Relaxed structures: LaHI2

One point defect at a time was put into a sheet of LaHI2: H vacancy; La vacancy. The perfect cell has 64 atoms. Its lattice was held, and the atoms relaxed.

A sheet of LaHI2, relaxed in HSE06:
64
Lattice="16.925 0 0 -8.4625 14.6575 0 0 0 17.4255" pbc="T T F"
I 2.116 1.221 6.544
I 6.347 1.221 6.544
I 10.578 1.221 6.544
I 14.809 1.221 6.544
I 0 4.886 6.544
I 4.231 4.886 6.544
I 8.463 4.886 6.544
I 12.694 4.886 6.544
I -2.116 8.55 6.544
I 2.116 8.55 6.544
I 6.347 8.55 6.544
I 10.578 8.55 6.544
I -4.231 12.215 6.544
I 0 12.215 6.544
I 4.231 12.215 6.544
I 8.463 12.215 6.544
La 0 0 8.713
La 4.231 0 8.713
La 8.462 0 8.713
La 12.694 0 8.713
H 0 2.443 8.713
H 4.231 2.443 8.713
H 8.462 2.443 8.713
H 12.694 2.443 8.713
La -2.116 3.664 8.713
La 2.116 3.664 8.713
La 6.347 3.664 8.713
La 10.578 3.664 8.713
H -2.116 6.107 8.713
H 2.116 6.107 8.713
H 6.347 6.107 8.713
H 10.578 6.107 8.713
La -4.231 7.329 8.713
La 0 7.329 8.713
La 4.231 7.329 8.713
La 8.462 7.329 8.713
H -4.231 9.772 8.713
H 0 9.772 8.713
H 4.231 9.772 8.713
H 8.462 9.772 8.713
La -6.347 10.993 8.713
La -2.116 10.993 8.713
La 2.116 10.993 8.713
La 6.347 10.993 8.713
H -6.347 13.436 8.713
H -2.116 13.436 8.713
H 2.116 13.436 8.713
H 6.347 13.436 8.713
I 2.116 1.221 10.882
I 6.347 1.221 10.882
I 10.578 1.221 10.882
I 14.809 1.221 10.882
I 0 4.886 10.882
I 4.231 4.886 10.882
I 8.463 4.886 10.882
I 12.694 4.886 10.882
I -2.116 8.55 10.882
I 2.116 8.55 10.882
I 6.347 8.55 10.882
I 10.578 8.55 10.882
I -4.231 12.215 10.882
I 0 12.215 10.882
I 4.231 12.215 10.882
I 8.463 12.215 10.882

A sheet of LaHI2, relaxed in PBEsol:
64
Lattice="16.6911 0 0 -8.3456 14.4549 0 0 0 17.4255" pbc="T T F"
I 2.086 1.205 6.565
I 6.259 1.205 6.565
I 10.432 1.205 6.565
I 14.605 1.205 6.565
I 0 4.818 6.565
I 4.173 4.818 6.565
I 8.346 4.818 6.565
I 12.518 4.818 6.565
I -2.086 8.432 6.565
I 2.086 8.432 6.565
I 6.259 8.432 6.565
I 10.432 8.432 6.565
I -4.173 12.046 6.565
I 0 12.046 6.565
I 4.173 12.046 6.565
I 8.346 12.046 6.565
La 0 0 8.713
La 4.173 0 8.713
La 8.346 0 8.713
La 12.518 0 8.713
H 0 2.409 8.713
H 4.173 2.409 8.713
H 8.346 2.409 8.713
H 12.518 2.409 8.713
La -2.086 3.614 8.713
La 2.086 3.614 8.713
La 6.259 3.614 8.713
La 10.432 3.614 8.713
H -2.086 6.023 8.713
H 2.086 6.023 8.713
H 6.259 6.023 8.713
H 10.432 6.023 8.713
La -4.173 7.227 8.713
La 0 7.227 8.713
La 4.173 7.227 8.713
La 8.346 7.227 8.713
H -4.173 9.637 8.713
H 0 9.637 8.713
H 4.173 9.637 8.713
H 8.346 9.637 8.713
La -6.259 10.841 8.713
La -2.086 10.841 8.713
La 2.086 10.841 8.713
La 6.259 10.841 8.713
H -6.259 13.25 8.713
H -2.086 13.25 8.713
H 2.086 13.25 8.713
H 6.259 13.25 8.713
I 2.086 1.205 10.86
I 6.259 1.205 10.86
I 10.432 1.205 10.86
I 14.605 1.205 10.86
I 0 4.818 10.86
I 4.173 4.818 10.86
I 8.346 4.818 10.86
I 12.518 4.818 10.86
I -2.086 8.432 10.86
I 2.086 8.432 10.86
I 6.259 8.432 10.86
I 10.432 8.432 10.86
I -4.173 12.046 10.86
I 0 12.046 10.86
I 4.173 12.046 10.86
I 8.346 12.046 10.86

A sheet of LaHI2, relaxed in r2SCAN:
64
Lattice="16.9887 0 0 -8.4943 14.7126 0 0 0 17.4255" pbc="T T F"
I 2.124 1.226 6.531
I 6.371 1.226 6.531
I 10.618 1.226 6.531
I 14.865 1.226 6.531
I 0 4.904 6.531
I 4.247 4.904 6.531
I 8.494 4.904 6.531
I 12.742 4.904 6.531
I -2.124 8.582 6.531
I 2.124 8.582 6.531
I 6.371 8.582 6.531
I 10.618 8.582 6.531
I -4.247 12.261 6.531
I 0 12.261 6.531
I 4.247 12.261 6.531
I 8.494 12.261 6.531
La 0 0 8.713
La 4.247 0 8.713
La 8.494 0 8.713
La 12.742 0 8.713
H 0 2.452 8.713
H 4.247 2.452 8.713
H 8.494 2.452 8.713
H 12.741 2.452 8.713
La -2.124 3.678 8.713
La 2.124 3.678 8.713
La 6.371 3.678 8.713
La 10.618 3.678 8.713
H -2.124 6.13 8.713
H 2.124 6.13 8.713
H 6.371 6.13 8.713
H 10.618 6.13 8.713
La -4.247 7.356 8.713
La 0 7.356 8.713
La 4.247 7.356 8.713
La 8.494 7.356 8.713
H -4.247 9.808 8.713
H 0 9.808 8.713
H 4.247 9.808 8.713
H 8.494 9.808 8.713
La -6.371 11.034 8.713
La -2.124 11.034 8.713
La 2.124 11.034 8.713
La 6.371 11.034 8.713
H -6.371 13.487 8.713
H -2.124 13.487 8.713
H 2.124 13.487 8.713
H 6.371 13.487 8.713
I 2.124 1.226 10.894
I 6.371 1.226 10.894
I 10.618 1.226 10.894
I 14.865 1.226 10.894
I 0 4.904 10.894
I 4.247 4.904 10.894
I 8.494 4.904 10.894
I 12.742 4.904 10.894
I -2.124 8.582 10.894
I 2.124 8.582 10.894
I 6.371 8.582 10.894
I 10.618 8.582 10.894
I -4.247 12.261 10.894
I 0 12.261 10.894
I 4.247 12.261 10.894
I 8.494 12.261 10.894

A neutral H vacancy in a sheet of LaHI2, 64-atom cell, spin-polarized, relaxed in HSE06:
63
Lattice="16.925 0 0 -8.4625 14.6575 0 0 0 17.4255" pbc="T T F"
I 6.346 1.221 6.544
I 10.579 1.221 6.544
I 4.256 4.9 6.527
I 8.462 4.888 6.54
I 12.669 4.9 6.527
I -2.114 8.55 6.544
I 2.114 8.55 6.544
I 6.349 8.549 6.54
I 10.576 8.549 6.54
I -4.231 12.216 6.544
I 0 12.215 6.544
I 4.231 12.216 6.544
I 8.462 12.185 6.527
I 2.086 1.238 6.579
I 14.839 1.238 6.579
I 0 4.852 6.579
La 4.23 0.001 8.713
La 8.462 -0.001 8.713
La 12.695 0.001 8.713
H 4.256 2.449 8.713
H 8.463 2.444 8.713
H 12.669 2.449 8.713
La 2.179 3.701 8.713
La 6.355 3.668 8.713
La 10.57 3.668 8.713
La 14.746 3.701 8.713
H -2.133 6.126 8.713
H 2.133 6.126 8.713
H 6.353 6.111 8.713
H 10.572 6.111 8.713
La 0 7.327 8.713
La 4.238 7.334 8.713
La 8.462 7.329 8.713
La 12.687 7.334 8.713
H -4.232 9.771 8.713
H 0 9.773 8.713
H 4.232 9.771 8.713
H 8.463 9.765 8.713
La -2.115 10.993 8.713
La 2.115 10.993 8.713
La 6.346 10.985 8.713
La 10.579 10.985 8.713
H -6.34 13.412 8.713
H -2.115 13.436 8.713
H 2.115 13.436 8.713
H 6.34 13.412 8.713
La 8.462 14.585 8.713
I 2.086 1.238 10.847
I 14.839 1.238 10.847
I 0 4.852 10.847
I 6.346 1.221 10.881
I 10.579 1.221 10.881
I 4.256 4.9 10.899
I 8.462 4.888 10.885
I 12.669 4.9 10.899
I -2.114 8.55 10.881
I 2.114 8.55 10.881
I 6.349 8.549 10.885
I 10.576 8.549 10.885
I -4.231 12.216 10.881
I 0 12.215 10.882
I 4.231 12.216 10.881
I 8.462 12.185 10.899

A neutral H vacancy in a sheet of LaHI2, 64-atom cell, spin-polarized, relaxed in PBEsol:
63
Lattice="16.6911 0 0 -8.3456 14.4549 0 0 0 17.4255" pbc="T T F"
I 4.197 4.832 6.547
I 12.494 4.832 6.547
I 8.346 12.018 6.547
I 2.059 1.22 6.598
I 6.258 1.204 6.566
I 10.433 1.204 6.566
I 14.632 1.22 6.598
I 0 4.787 6.598
I 8.346 4.82 6.562
I -2.086 8.431 6.566
I 2.086 8.431 6.566
I 6.261 8.431 6.562
I 10.43 8.431 6.562
I -4.173 12.047 6.566
I 0 12.046 6.566
I 4.173 12.047 6.566
La 4.172 0 8.713
La 8.346 0 8.713
La 12.519 0 8.713
H 4.195 2.413 8.713
H 8.346 2.41 8.713
H 12.496 2.413 8.713
La 2.149 3.65 8.713
La 6.266 3.618 8.713
La 10.425 3.618 8.713
La 14.542 3.65 8.713
H -2.101 6.04 8.713
H 2.101 6.04 8.713
H 6.265 6.026 8.713
H 10.426 6.026 8.713
La 0 7.227 8.713
La 4.18 7.231 8.713
La 8.346 7.227 8.713
La 12.512 7.231 8.713
H -4.173 9.636 8.713
H 0 9.638 8.713
H 4.173 9.636 8.713
H 8.346 9.63 8.713
La -2.086 10.841 8.713
La 2.086 10.841 8.713
La 6.259 10.833 8.713
La 10.432 10.833 8.713
H -6.251 13.229 8.713
H -2.085 13.25 8.713
H 2.085 13.25 8.713
H 6.251 13.229 8.713
La 8.346 14.383 8.713
I 2.059 1.22 10.827
I 14.632 1.22 10.827
I 0 4.787 10.827
I 6.258 1.204 10.86
I 10.433 1.204 10.86
I 4.197 4.832 10.879
I 8.346 4.82 10.864
I 12.494 4.832 10.879
I -2.086 8.431 10.86
I 2.086 8.431 10.86
I 6.261 8.431 10.864
I 10.43 8.431 10.864
I -4.173 12.047 10.86
I 0 12.046 10.86
I 4.173 12.047 10.86
I 8.346 12.018 10.879

A neutral H vacancy in a sheet of LaHI2, 64-atom cell, spin-polarized, relaxed in r2SCAN:
63
Lattice="16.9887 0 0 -8.4943 14.7126 0 0 0 17.4255" pbc="T T F"
I 6.37 1.225 6.531
I 10.619 1.225 6.531
I 4.273 4.919 6.514
I 8.494 4.906 6.527
I 12.716 4.919 6.514
I -2.122 8.582 6.531
I 2.122 8.582 6.531
I 6.372 8.581 6.527
I 10.616 8.581 6.527
I 8.494 12.231 6.514
I -4.247 12.262 6.531
I 0 12.261 6.531
I 4.247 12.262 6.531
I 2.096 1.242 6.566
I 14.893 1.242 6.566
I 0 4.872 6.566
La 4.247 0 8.713
La 8.494 -0.001 8.713
La 12.742 0 8.713
H 4.274 2.459 8.713
H 8.494 2.453 8.713
H 12.715 2.459 8.713
La 2.189 3.716 8.713
La 6.379 3.681 8.713
La 10.61 3.681 8.713
La 14.8 3.716 8.713
H -2.143 6.15 8.713
H 2.143 6.15 8.713
H 6.376 6.133 8.713
H 10.612 6.133 8.713
La 0 7.356 8.713
La 4.254 7.362 8.713
La 8.494 7.356 8.713
La 12.735 7.362 8.713
H -4.248 9.808 8.713
H 0 9.81 8.713
H 4.248 9.808 8.713
H 8.494 9.802 8.713
La -2.123 11.035 8.713
La 2.123 11.035 8.713
La 6.369 11.026 8.713
La 10.619 11.026 8.713
H -6.363 13.46 8.713
H -2.122 13.486 8.713
H 2.122 13.486 8.713
H 6.363 13.46 8.713
La 8.494 14.638 8.713
I 2.096 1.242 10.859
I 6.37 1.225 10.894
I 10.619 1.225 10.894
I 14.893 1.242 10.859
I 0 4.872 10.859
I 4.273 4.919 10.912
I 8.494 4.906 10.898
I 12.716 4.919 10.912
I -2.122 8.582 10.894
I 2.122 8.582 10.894
I 6.372 8.581 10.898
I 10.616 8.581 10.898
I 8.494 12.231 10.912
I -4.247 12.262 10.894
I 0 12.261 10.894
I 4.247 12.262 10.894

A neutral La vacancy in a sheet of LaHI2, 64-atom cell, spin-polarized, relaxed in HSE06:
63
Lattice="16.925 0 0 -8.4625 14.6575 0 0 0 17.4255" pbc="T T F"
I 6.376 1.245 6.533
I 10.549 1.245 6.533
I 4.266 4.899 6.533
I 8.463 4.886 6.518
I 12.659 4.899 6.533
I 6.352 8.514 6.533
I 10.573 8.514 6.533
I -2.114 8.551 6.545
I 2.114 8.551 6.545
I 0 12.212 6.545
I 0 4.811 6.6
I -4.296 12.252 6.6
I 4.296 12.252 6.6
I 2.097 1.211 6.663
I 14.828 1.211 6.663
I 8.462 12.236 6.663
La 8.462 0.002 8.713
La 4.28 0.094 8.713
La 12.645 0.094 8.713
H 0 2.127 8.713
H 4.314 2.491 8.713
H 8.462 2.453 8.713
H 12.611 2.491 8.713
La 2.221 3.66 8.713
La 6.378 3.682 8.713
La 10.547 3.682 8.713
La 14.704 3.66 8.713
H -2.135 6.112 8.713
H 2.135 6.112 8.713
H 6.356 6.102 8.713
H 10.569 6.102 8.713
La 0 7.316 8.713
La 4.233 7.328 8.713
La 8.463 7.293 8.713
La 12.692 7.328 8.713
H 8.462 9.676 8.713
H -4.236 9.753 8.713
H 0 9.772 8.713
H 4.236 9.753 8.713
La 6.404 10.904 8.713
La 10.521 10.904 8.713
La -2.127 11 8.713
La 2.127 11 8.713
H -2.102 13.45 8.713
H 2.102 13.45 8.713
H -6.621 13.594 8.713
H 6.621 13.594 8.713
I 2.097 1.211 10.762
I 14.828 1.211 10.762
I 0 4.811 10.826
I 8.462 12.236 10.762
I -4.296 12.252 10.826
I 4.296 12.252 10.826
I 6.376 1.245 10.893
I 10.549 1.245 10.893
I 4.266 4.899 10.893
I 8.463 4.886 10.907
I 12.659 4.899 10.893
I 6.352 8.514 10.893
I 10.573 8.514 10.893
I -2.114 8.551 10.88
I 2.114 8.551 10.88
I 0 12.212 10.88

A neutral La vacancy in a sheet of LaHI2, 64-atom cell, spin-polarized, relaxed in PBEsol:
63
Lattice="16.6911 0 0 -8.3456 14.4549 0 0 0 17.4255" pbc="T T F"
I 6.272 1.218 6.56
I 10.419 1.218 6.56
I 0 4.769 6.598
I 4.191 4.823 6.56
I 8.346 4.818 6.551
I 12.5 4.823 6.56
I -2.086 8.432 6.566
I 2.086 8.432 6.566
I 6.265 8.414 6.56
I 10.426 8.414 6.56
I 0 12.045 6.566
I -4.216 12.07 6.598
I 4.216 12.07 6.598
I 2.034 1.174 6.674
I 14.658 1.174 6.674
I 8.346 12.107 6.674
La 8.346 0.001 8.713
La 4.187 0.058 8.713
La 12.504 0.058 8.713
H 0 2.218 8.713
H 4.22 2.436 8.713
H 8.346 2.411 8.713
H 12.472 2.436 8.713
La 2.144 3.597 8.713
La 6.275 3.623 8.713
La 10.416 3.623 8.713
La 14.547 3.597 8.713
H -2.093 6.024 8.713
H 2.093 6.024 8.713
H 6.261 6.022 8.713
H 10.43 6.022 8.713
La -4.174 7.227 8.713
La 0 7.217 8.713
La 4.174 7.227 8.713
La 8.346 7.209 8.713
H -4.175 9.63 8.713
H 0 9.637 8.713
H 4.175 9.63 8.713
H 8.346 9.583 8.713
La -2.095 10.846 8.713
La 2.095 10.846 8.713
La 6.303 10.8 8.713
La 10.389 10.8 8.713
H -6.425 13.346 8.713
H -2.082 13.256 8.713
H 2.082 13.256 8.713
H 6.425 13.346 8.713
I 2.034 1.174 10.751
I 14.658 1.174 10.751
I 0 4.769 10.827
I -4.216 12.07 10.827
I 4.216 12.07 10.827
I 8.346 12.107 10.751
I 6.272 1.218 10.866
I 10.419 1.218 10.866
I 4.191 4.823 10.866
I 8.346 4.818 10.875
I 12.5 4.823 10.866
I -2.086 8.432 10.859
I 2.086 8.432 10.859
I 6.265 8.414 10.866
I 10.426 8.414 10.866
I 0 12.045 10.859

A neutral La vacancy in a sheet of LaHI2, 64-atom cell, spin-polarized, relaxed in r2SCAN:
63
Lattice="16.9887 0 0 -8.4943 14.7126 0 0 0 17.4255" pbc="T T F"
I 6.397 1.247 6.521
I 10.592 1.247 6.521
I 4.278 4.916 6.521
I 8.494 4.904 6.507
I 12.711 4.916 6.521
I 6.376 8.55 6.521
I 10.613 8.55 6.521
I -2.122 8.583 6.533
I 2.122 8.583 6.533
I 0 12.259 6.533
I 2.104 1.215 6.649
I 14.885 1.215 6.649
I 0 4.834 6.585
I -4.308 12.296 6.585
I 4.308 12.296 6.585
I 8.494 12.283 6.649
La 8.494 0.001 8.713
La 4.292 0.091 8.713
La 12.697 0.091 8.713
H 0 2.168 8.713
H 4.327 2.498 8.713
H 8.494 2.463 8.713
H 12.661 2.498 8.713
La 2.224 3.671 8.713
La 6.4 3.695 8.713
La 10.589 3.695 8.713
La 14.764 3.671 8.713
H -2.143 6.136 8.713
H 2.143 6.136 8.713
H 6.38 6.125 8.713
H 10.609 6.125 8.713
La 0 7.344 8.713
La 8.494 7.322 8.713
La -4.248 7.356 8.713
La 4.248 7.356 8.713
H 8.494 9.716 8.713
H -4.252 9.789 8.713
H 0 9.808 8.713
H 4.252 9.789 8.713
La -2.135 11.041 8.713
La 2.135 11.041 8.713
La 6.427 10.951 8.713
La 10.562 10.951 8.713
H -2.109 13.501 8.713
H 2.109 13.501 8.713
H -6.617 13.629 8.713
H 6.617 13.629 8.713
I 2.104 1.215 10.777
I 14.885 1.215 10.777
I 0 4.834 10.841
I -4.308 12.296 10.841
I 4.308 12.296 10.841
I 8.494 12.283 10.777
I 6.397 1.247 10.905
I 10.592 1.247 10.905
I 4.278 4.916 10.905
I 8.494 4.904 10.918
I 12.711 4.916 10.905
I 6.376 8.55 10.905
I 10.613 8.55 10.905
I -2.122 8.583 10.893
I 2.122 8.583 10.893
I 0 12.259 10.893
